Relaxed surfaces of Ca2NiSi3 (Pmmn)

Miller indices refer to the conventional cell with roughly a = 3.9 Å, b = 4.2 Å, c = 13.4 Å. A slab's termination, or an adsorbate's site, needn't be the most stable one. Unless it was free, the lattice is the bulk crystal's, which may come from another functional.

A (001) slab (4 Ca, 2 Ni and 6 Si atoms), relaxed in PBEsol:
12
Lattice="3.9253 0 0 0 4.1869 0 0 0 26.2071" pbc="T T F"
Ca 1.963 0 7.545
Si 0 2.093 8.302
Si 1.963 2.093 9.723
Ca 0 0 10.762
Ni 1.963 2.093 11.973
Si 1.963 0 13.096
Si 0 2.093 13.111
Ni 0 0 14.235
Ca 1.963 2.093 15.445
Si 0 0 16.484
Si 1.963 0 17.905
Ca 0 2.093 18.663
